Relaxed structures from a DFT study of cyclo[C(CH3)CH2CH2CH2CH] adsorbed on Si-terminated ZrSi2(021) (axes c < a < b)

They can include metastable forms and reference structures, such as a clean host or a free molecule. Learned potentials proposed many of the starting structures, and made any amorphous part.

A slab (C6H10Si36Zr18), relaxed in rev-vdW-DF2 with the first 30 atoms held:
70
Lattice="9.9472 0 0 -3.7619 9.2084 0 0 0 27.5" pbc="T T F"
Si 2.498 0.55 6
Si 4.559 3.619 6
Si 6.621 6.689 6
Si 7.399 1.712 6.352
Si -0.487 4.781 6.352
Si 1.575 7.851 6.352
Zr 9.669 0.187 7.045
Zr 1.783 3.256 7.045
Zr 3.845 6.326 7.045
Zr 4.782 1.242 7.301
Zr 6.844 4.311 7.301
Zr -1.041 7.381 7.301
Si -0.833 2.787 7.993
Si 1.229 5.856 7.993
Si 3.291 8.926 7.993
Si 2.007 0.879 8.345
Si 4.068 3.949 8.345
Si 6.13 7.018 8.345
Si 5.917 2.707 9.291
Si -1.969 5.777 9.291
Si 0.093 8.846 9.291
Si 8.756 0.8 9.642
Si 0.871 3.869 9.642
Si 2.932 6.939 9.642
Zr 3.141 2.345 10.335
Zr 5.202 5.414 10.335
Zr -2.683 8.484 10.335
Zr 6.14 0.33 10.591
Zr 8.202 3.4 10.591
Zr 0.316 6.469 10.591
Si 0.514 1.9 11.271
Si 2.566 4.945 11.294
Si 4.616 8.013 11.257
Si -2.463 6.091 11.637
Si -0.386 9.184 11.637
Si 5.394 3.051 11.675
Si 7.222 1.822 12.578
Si -0.635 4.87 12.575
Si 1.446 7.957 12.578
Si -3.572 9.092 12.878
Si 2.259 2.932 13.092
Si 4.329 5.991 13.088
Zr -1.182 7.479 13.553
Zr 4.55 1.375 13.669
Zr 6.63 4.457 13.662
Zr -0.421 2.486 13.8
Zr 3.769 8.654 13.822
Zr 1.68 5.554 13.875
Si 6.122 7.208 14.403
Si 1.757 0.76 14.5
Si 3.883 4.056 14.595
Si 7.006 1.974 14.907
Si -0.849 5.016 14.914
Si 1.246 8.105 14.915
H 4.906 8.927 15.939
C 5.857 8.331 15.999
C 0.849 0.17 16.197
H -0.435 1.96 16.41
H -1.4 7.825 16.453
C 0.352 1.408 16.964
H 5.756 6.409 17.089
C -1.941 8.565 17.074
H 1.178 2.111 17.158
C 5.818 7.486 17.313
H -1.171 9.2 17.542
H -0.108 1.141 17.932
H 4.923 7.731 17.906
C -2.828 7.821 18.084
H -2.333 6.918 18.47
H -3.044 8.463 18.95

A slab (C6H10Si36Zr18), relaxed in rev-vdW-DF2 with the first 30 atoms held:
70
Lattice="9.9472 0 0 -3.7619 9.2084 0 0 0 27.5" pbc="T T F"
Si 2.498 0.55 6
Si 4.559 3.619 6
Si 6.621 6.689 6
Si 7.399 1.712 6.352
Si -0.487 4.781 6.352
Si 1.575 7.851 6.352
Zr 9.669 0.187 7.045
Zr 1.783 3.256 7.045
Zr 3.845 6.326 7.045
Zr 4.782 1.242 7.301
Zr 6.844 4.311 7.301
Zr -1.041 7.381 7.301
Si -0.833 2.787 7.993
Si 1.229 5.856 7.993
Si 3.291 8.926 7.993
Si 2.007 0.879 8.345
Si 4.068 3.949 8.345
Si 6.13 7.018 8.345
Si 5.917 2.707 9.291
Si -1.969 5.777 9.291
Si 0.093 8.846 9.291
Si 8.756 0.8 9.642
Si 0.871 3.869 9.642
Si 2.932 6.939 9.642
Zr 3.141 2.345 10.335
Zr 5.202 5.414 10.335
Zr -2.683 8.484 10.335
Zr 6.14 0.33 10.591
Zr 8.202 3.4 10.591
Zr 0.316 6.469 10.591
Si 0.508 1.88 11.295
Si 2.556 4.944 11.264
Si 4.638 8.04 11.271
Si 5.422 3.018 11.635
Si -2.446 6.115 11.634
Si -0.427 9.194 11.674
Si 7.256 1.794 12.567
Si -0.615 4.887 12.577
Si 1.402 7.962 12.574
Si 4.315 6.022 12.889
Si 2.275 2.931 13.1
Si -3.561 9.064 13.101
Zr 6.703 4.404 13.54
Zr 4.572 1.392 13.667
Zr -1.27 7.515 13.66
Zr 1.696 5.587 13.819
Zr 3.702 8.617 13.808
Zr -0.38 2.484 13.873
Si 4.082 4.171 14.445
Si 5.918 6.9 14.486
Si 1.828 0.992 14.596
Si 7.043 1.944 14.9
Si -0.831 5.03 14.915
Si 1.169 8.106 14.901
C 3.899 5.3 16.074
H 2.898 5.799 16.088
C 5.009 6.437 16.218
H 3.596 8.168 16.169
H 6.034 3.716 16.832
C 4.405 7.728 16.796
H 7.066 5.899 16.907
H 5.178 8.497 16.951
H 3.617 3.439 17.25
C 4.063 4.442 17.348
C 6.021 5.852 17.255
C 5.577 4.415 17.555
H 3.908 7.54 17.767
H 3.571 4.939 18.204
H 5.97 6.461 18.174
H 5.873 4.081 18.561

A slab (C6H10Si36Zr18), relaxed in rev-vdW-DF2 with the first 30 atoms held:
70
Lattice="9.9472 0 0 -3.7619 9.2084 0 0 0 27.5" pbc="T T F"
Si 2.498 0.55 6
Si 4.559 3.619 6
Si 6.621 6.689 6
Si 7.399 1.712 6.352
Si -0.487 4.781 6.352
Si 1.575 7.851 6.352
Zr 9.669 0.187 7.045
Zr 1.783 3.256 7.045
Zr 3.845 6.326 7.045
Zr 4.782 1.242 7.301
Zr 6.844 4.311 7.301
Zr -1.041 7.381 7.301
Si -0.833 2.787 7.993
Si 1.229 5.856 7.993
Si 3.291 8.926 7.993
Si 2.007 0.879 8.345
Si 4.068 3.949 8.345
Si 6.13 7.018 8.345
Si 5.917 2.707 9.291
Si -1.969 5.777 9.291
Si 0.093 8.846 9.291
Si 8.756 0.8 9.642
Si 0.871 3.869 9.642
Si 2.932 6.939 9.642
Zr 3.141 2.345 10.335
Zr 5.202 5.414 10.335
Zr -2.683 8.484 10.335
Zr 6.14 0.33 10.591
Zr 8.202 3.4 10.591
Zr 0.316 6.469 10.591
Si 0.514 1.881 11.278
Si 2.58 4.95 11.285
Si 4.637 8.022 11.278
Si 5.395 3.058 11.662
Si -2.49 6.13 11.664
Si -0.429 9.195 11.663
Si 7.22 1.832 12.596
Si -0.66 4.9 12.594
Si 1.4 7.965 12.594
Si 2.234 2.929 12.986
Si 4.323 6.026 13.001
Si -3.564 9.073 13.007
Zr 4.551 1.393 13.638
Zr 6.62 4.465 13.637
Zr -1.263 7.531 13.646
Zr -0.399 2.492 13.864
Zr 1.669 5.559 13.877
Zr 3.728 8.635 13.864
Si 1.814 1.016 14.525
Si 3.887 4.06 14.481
Si 5.937 7.148 14.532
Si 7.022 1.966 14.934
Si -0.869 5.032 14.93
Si 1.2 8.109 14.929
H 1.819 5.445 16.602
H 3.651 1.433 16.951
H 3.885 6.543 16.962
H 1.554 3.204 17.293
H 5.521 4.512 17.492
C 4.434 4.527 17.608
C 2.178 5.303 17.642
H 5.217 1.918 17.665
C 3.638 5.795 17.738
C 4.126 2.006 17.771
C 3.672 3.422 17.753
C 2.222 3.792 17.949
H 1.481 5.864 18.28
H 3.821 1.506 18.706
H 3.847 6.282 18.709
H 1.912 3.566 18.987

A slab (C6H10Si36Zr18), relaxed in rev-vdW-DF2 with the first 30 atoms held:
70
Lattice="9.9472 0 0 -3.7619 9.2084 0 0 0 27.5" pbc="T T F"
Si 2.498 0.55 6
Si 4.559 3.619 6
Si 6.621 6.689 6
Si 7.399 1.712 6.352
Si -0.487 4.781 6.352
Si 1.575 7.851 6.352
Zr 9.669 0.187 7.045
Zr 1.783 3.256 7.045
Zr 3.845 6.326 7.045
Zr 4.782 1.242 7.301
Zr 6.844 4.311 7.301
Zr -1.041 7.381 7.301
Si -0.833 2.787 7.993
Si 1.229 5.856 7.993
Si 3.291 8.926 7.993
Si 2.007 0.879 8.345
Si 4.068 3.949 8.345
Si 6.13 7.018 8.345
Si 5.917 2.707 9.291
Si -1.969 5.777 9.291
Si 0.093 8.846 9.291
Si 8.756 0.8 9.642
Si 0.871 3.869 9.642
Si 2.932 6.939 9.642
Zr 3.141 2.345 10.335
Zr 5.202 5.414 10.335
Zr -2.683 8.484 10.335
Zr 6.14 0.33 10.591
Zr 8.202 3.4 10.591
Zr 0.316 6.469 10.591
Si 0.513 1.896 11.276
Si 2.572 4.955 11.297
Si 4.624 8.017 11.28
Si -2.468 6.094 11.63
Si -0.387 9.186 11.63
Si 5.395 3.059 11.667
Si 7.225 1.828 12.565
Si -0.637 4.87 12.567
Si 1.434 7.959 12.58
Si -3.57 9.077 12.94
Si 2.263 2.937 13.097
Si 4.322 6.005 13.094
Zr -1.192 7.481 13.535
Zr 4.554 1.386 13.648
Zr 6.625 4.471 13.648
Zr -0.424 2.485 13.804
Zr 3.725 8.659 13.815
Zr 1.673 5.56 13.877
Si 1.818 0.797 14.473
Si 6.134 7.229 14.492
Si 3.888 4.072 14.59
Si 6.997 1.986 14.885
Si -0.862 5.017 14.898
Si 1.2 8.113 14.918
H 4.32 8.904 16.142
C 1.083 0.242 16.224
H -0.347 1.947 16.202
C 6.402 8.109 16.271
H 1.982 0.051 16.836
C 0.23 1.323 16.926
H -1.829 6.894 16.903
C 5.057 8.55 16.901
C -2.861 7.11 17.219
H 6.544 6.15 17.251
H 4.566 7.725 17.44
H 0.846 2.032 17.499
C 9.149 0.56 17.77
H 8.26 1.165 18.009
H -2.818 7.516 18.245
H 9.6 0.241 18.724

A slab (C6H10Si36Zr18), relaxed in rev-vdW-DF2 with the first 30 atoms held:
70
Lattice="9.9472 0 0 -3.7619 9.2084 0 0 0 27.5" pbc="T T F"
Si 2.498 0.55 6
Si 4.559 3.619 6
Si 6.621 6.689 6
Si 7.399 1.712 6.352
Si -0.487 4.781 6.352
Si 1.575 7.851 6.352
Zr 9.669 0.187 7.045
Zr 1.783 3.256 7.045
Zr 3.845 6.326 7.045
Zr 4.782 1.242 7.301
Zr 6.844 4.311 7.301
Zr -1.041 7.381 7.301
Si -0.833 2.787 7.993
Si 1.229 5.856 7.993
Si 3.291 8.926 7.993
Si 2.007 0.879 8.345
Si 4.068 3.949 8.345
Si 6.13 7.018 8.345
Si 5.917 2.707 9.291
Si -1.969 5.777 9.291
Si 0.093 8.846 9.291
Si 8.756 0.8 9.642
Si 0.871 3.869 9.642
Si 2.932 6.939 9.642
Zr 3.141 2.345 10.335
Zr 5.202 5.414 10.335
Zr -2.683 8.484 10.335
Zr 6.14 0.33 10.591
Zr 8.202 3.4 10.591
Zr 0.316 6.469 10.591
Si 0.513 1.882 11.277
Si 2.576 4.952 11.278
Si 4.641 8.018 11.282
Si 5.393 3.059 11.665
Si -2.492 6.128 11.665
Si -0.429 9.198 11.664
Si 7.22 1.831 12.597
Si -0.666 4.901 12.595
Si 1.4 7.971 12.594
Si 2.254 2.937 12.997
Si 4.305 5.999 12.998
Si -3.561 9.094 12.997
Zr 4.555 1.395 13.643
Zr 6.614 4.463 13.646
Zr -1.263 7.536 13.642
Zr -0.397 2.495 13.866
Zr 1.664 5.562 13.865
Zr 3.731 8.631 13.861
Si 1.814 1.016 14.528
Si 3.866 4.073 14.52
Si 5.947 7.15 14.504
Si 7.02 1.96 14.936
Si -0.86 5.031 14.934
Si 1.207 8.107 14.932
H 5.78 4.572 16.863
H 3.982 6.098 17.067
H -1.097 7.692 17.083
H 5.285 8.395 17.455
H -2.131 9.045 17.619
H -2.007 5.149 17.669
C 5.653 7.386 17.655
C -1.834 8.011 17.846
C 5.735 5.011 17.876
C 4.747 6.201 17.856
C 6.95 7.085 17.875
C 7.107 5.624 18.221
H 5.432 4.205 18.558
H 4.196 6.296 18.811
H -1.296 8.001 18.809
H 7.357 5.52 19.295
